Relaxed structures from a DFT study of atomic I adsorbed on Al-terminated Al3Ti(110)

They can include metastable forms and reference structures, such as a clean host or a free molecule. Learned potentials proposed many of the starting structures, and made any amorphous part.

A slab (Al66ITi18), relaxed in rev-vdW-DF2 with the first 48 atoms held:
85
Lattice="10.842 0 0 -2.7105 12.9145 0 0 0 25" pbc="T T F"
Al 1.355 2.152 6
Al 4.066 2.152 6
Al 6.776 2.152 6
Al 9.487 2.152 6
Al -1.355 6.457 6
Al 1.355 6.457 6
Al 4.066 6.457 6
Al 6.776 6.457 6
Al -1.355 10.762 6
Al 1.355 10.762 6
Al 4.066 10.762 6
Al 6.776 10.762 6
Al 0 0 7.355
Ti 2.711 0 7.355
Al 5.421 0 7.355
Ti 8.132 0 7.355
Ti 0 4.305 7.355
Al 2.71 4.305 7.355
Ti 5.421 4.305 7.355
Al 8.132 4.305 7.355
Al 0 8.61 7.355
Ti 2.711 8.61 7.355
Al 5.421 8.61 7.355
Ti 8.131 8.61 7.355
Al 1.355 2.152 8.71
Al 4.066 2.152 8.71
Al 6.776 2.152 8.71
Al 9.487 2.152 8.71
Al -1.355 6.457 8.71
Al 1.355 6.457 8.71
Al 4.066 6.457 8.71
Al 6.776 6.457 8.71
Al -1.355 10.762 8.71
Al 1.355 10.762 8.71
Al 4.066 10.762 8.71
Al 6.776 10.762 8.71
Ti 0 0 10.066
Al 2.711 0 10.066
Ti 5.421 0 10.066
Al 8.132 0 10.066
Al 0 4.305 10.066
Ti 2.71 4.305 10.066
Al 5.421 4.305 10.066
Ti 8.132 4.305 10.066
Ti 0 8.61 10.066
Al 2.711 8.61 10.066
Ti 5.421 8.61 10.066
Al 8.131 8.61 10.066
Al 1.358 2.154 11.406
Al 4.066 2.152 11.407
Al 6.778 2.151 11.406
Al 9.487 2.155 11.407
Al 1.357 6.46 11.408
Al 4.066 6.458 11.406
Al 6.779 6.457 11.41
Al 9.486 6.457 11.41
Al -1.352 10.763 11.407
Al 1.359 10.768 11.397
Al 4.065 10.77 11.398
Al 6.775 10.762 11.407
Ti 2.707 0.004 12.766
Ti 8.142 0.005 12.767
Ti 0.003 4.306 12.784
Ti 5.425 4.295 12.787
Ti 2.714 8.598 12.758
Ti 8.135 8.608 12.776
Al 2.714 12.885 12.928
Al 0.003 0.01 12.958
Al 2.714 4.301 12.967
Al 8.134 4.302 12.967
Al 0.008 8.608 12.981
Al 5.42 8.609 12.984
Al 1.361 2.148 14.059
Al 4.07 2.136 14.061
Al 6.782 2.136 14.06
Al 9.488 2.148 14.061
Al -1.355 6.456 14.066
Al 1.362 6.454 14.063
Al 4.069 6.453 14.062
Al 6.782 6.455 14.066
Al -1.367 10.772 14.054
Al 1.311 10.787 14.104
Al 4.119 10.787 14.106
Al 6.797 10.772 14.054
I 2.714 10.668 16.506

A slab (Al66ITi18), relaxed in rev-vdW-DF2 with the first 48 atoms held:
85
Lattice="10.842 0 0 -2.7105 12.9145 0 0 0 25" pbc="T T F"
Al 1.355 2.152 6
Al 4.066 2.152 6
Al 6.776 2.152 6
Al 9.487 2.152 6
Al -1.355 6.457 6
Al 1.355 6.457 6
Al 4.066 6.457 6
Al 6.776 6.457 6
Al -1.355 10.762 6
Al 1.355 10.762 6
Al 4.066 10.762 6
Al 6.776 10.762 6
Al 0 0 7.355
Ti 2.711 0 7.355
Al 5.421 0 7.355
Ti 8.132 0 7.355
Ti 0 4.305 7.355
Al 2.71 4.305 7.355
Ti 5.421 4.305 7.355
Al 8.132 4.305 7.355
Al 0 8.61 7.355
Ti 2.711 8.61 7.355
Al 5.421 8.61 7.355
Ti 8.131 8.61 7.355
Al 1.355 2.152 8.71
Al 4.066 2.152 8.71
Al 6.776 2.152 8.71
Al 9.487 2.152 8.71
Al -1.355 6.457 8.71
Al 1.355 6.457 8.71
Al 4.066 6.457 8.71
Al 6.776 6.457 8.71
Al -1.355 10.762 8.71
Al 1.355 10.762 8.71
Al 4.066 10.762 8.71
Al 6.776 10.762 8.71
Ti 0 0 10.066
Al 2.711 0 10.066
Ti 5.421 0 10.066
Al 8.132 0 10.066
Al 0 4.305 10.066
Ti 2.71 4.305 10.066
Al 5.421 4.305 10.066
Ti 8.132 4.305 10.066
Ti 0 8.61 10.066
Al 2.711 8.61 10.066
Ti 5.421 8.61 10.066
Al 8.131 8.61 10.066
Al 1.355 2.151 11.407
Al 4.065 2.151 11.408
Al 6.779 2.153 11.411
Al 9.484 2.154 11.41
Al -1.356 6.458 11.407
Al 1.356 6.458 11.408
Al 4.064 6.455 11.407
Al 6.777 6.455 11.407
Al -1.353 10.755 11.397
Al 1.354 10.755 11.397
Al 4.064 10.762 11.407
Al 6.778 10.761 11.407
Ti 2.71 0.009 12.756
Ti 8.131 0.002 12.776
Ti 0 4.315 12.787
Ti 5.42 4.304 12.783
Ti 2.718 8.605 12.764
Ti 8.124 8.604 12.765
Al 0 8.64 12.931
Al 0.005 -0.001 12.982
Al 5.415 0 12.98
Al 2.709 4.309 12.969
Al 8.132 4.308 12.967
Al 5.421 8.6 12.956
Al 1.357 2.155 14.064
Al 4.061 2.154 14.064
Al 6.778 2.154 14.066
Al 9.485 2.155 14.067
Al -1.357 6.474 14.061
Al 1.356 6.474 14.062
Al 4.064 6.463 14.061
Al 6.778 6.462 14.061
Al -1.404 10.739 14.106
Al 1.402 10.739 14.104
Al 4.081 10.751 14.054
Al 6.76 10.752 14.055
I -0.001 10.84 16.513

A slab (Al66ITi18), relaxed in rev-vdW-DF2 with the first 48 atoms held:
85
Lattice="10.842 0 0 -2.7105 12.9145 0 0 0 25" pbc="T T F"
Al 1.355 2.152 6
Al 4.066 2.152 6
Al 6.776 2.152 6
Al 9.487 2.152 6
Al -1.355 6.457 6
Al 1.355 6.457 6
Al 4.066 6.457 6
Al 6.776 6.457 6
Al -1.355 10.762 6
Al 1.355 10.762 6
Al 4.066 10.762 6
Al 6.776 10.762 6
Al 0 0 7.355
Ti 2.711 0 7.355
Al 5.421 0 7.355
Ti 8.132 0 7.355
Ti 0 4.305 7.355
Al 2.71 4.305 7.355
Ti 5.421 4.305 7.355
Al 8.132 4.305 7.355
Al 0 8.61 7.355
Ti 2.711 8.61 7.355
Al 5.421 8.61 7.355
Ti 8.131 8.61 7.355
Al 1.355 2.152 8.71
Al 4.066 2.152 8.71
Al 6.776 2.152 8.71
Al 9.487 2.152 8.71
Al -1.355 6.457 8.71
Al 1.355 6.457 8.71
Al 4.066 6.457 8.71
Al 6.776 6.457 8.71
Al -1.355 10.762 8.71
Al 1.355 10.762 8.71
Al 4.066 10.762 8.71
Al 6.776 10.762 8.71
Ti 0 0 10.066
Al 2.711 0 10.066
Ti 5.421 0 10.066
Al 8.132 0 10.066
Al 0 4.305 10.066
Ti 2.71 4.305 10.066
Al 5.421 4.305 10.066
Ti 8.132 4.305 10.066
Ti 0 8.61 10.066
Al 2.711 8.61 10.066
Ti 5.421 8.61 10.066
Al 8.131 8.61 10.066
Al 1.353 2.151 11.411
Al 4.066 2.154 11.408
Al 6.776 2.154 11.406
Al 9.489 2.151 11.41
Al 1.358 6.457 11.407
Al 4.068 6.464 11.396
Al 6.775 6.464 11.397
Al 9.485 6.458 11.407
Al -1.356 10.764 11.407
Al 1.357 10.764 11.406
Al 4.065 10.762 11.407
Al 6.777 10.761 11.407
Ti 2.71 0 12.784
Ti 0.001 4.303 12.777
Ti 5.422 4.295 12.757
Ti 2.703 8.613 12.765
Ti 8.14 8.615 12.766
Ti 5.421 12.905 12.787
Al 5.422 8.579 12.929
Al 2.716 4.304 12.98
Al 8.127 4.304 12.983
Al 0 8.619 12.957
Al -2.711 12.911 12.967
Al 2.711 12.91 12.968
Al 4.07 2.15 14.063
Al 6.775 2.148 14.062
Al 9.488 2.15 14.067
Al 1.353 2.151 14.066
Al -1.338 6.467 14.055
Al 1.339 6.467 14.054
Al 4.018 6.481 14.103
Al 6.826 6.481 14.105
Al 4.065 10.745 14.061
Al 6.778 10.745 14.06
Al -1.357 10.757 14.061
Al 1.357 10.756 14.059
I 5.42 6.37 16.508
